Relaxed crystal structures

CrPt3 (Pm-3m), relaxed in r2SCAN:
{"group": "Pm-3m", "cell": {"a": 3.9}, "sites": [["Pt", "3c", 0, 0.5, 0.5], ["Cr", "1a", 0, 0, 0]]}

TaPt3 (Pm-3m), relaxed in PBEsol:
{"group": "Pm-3m", "cell": {"a": 3.952}, "sites": [["Pt", "3c", 0, 0.5, 0.5], ["Ta", "1a", 0, 0, 0]]}
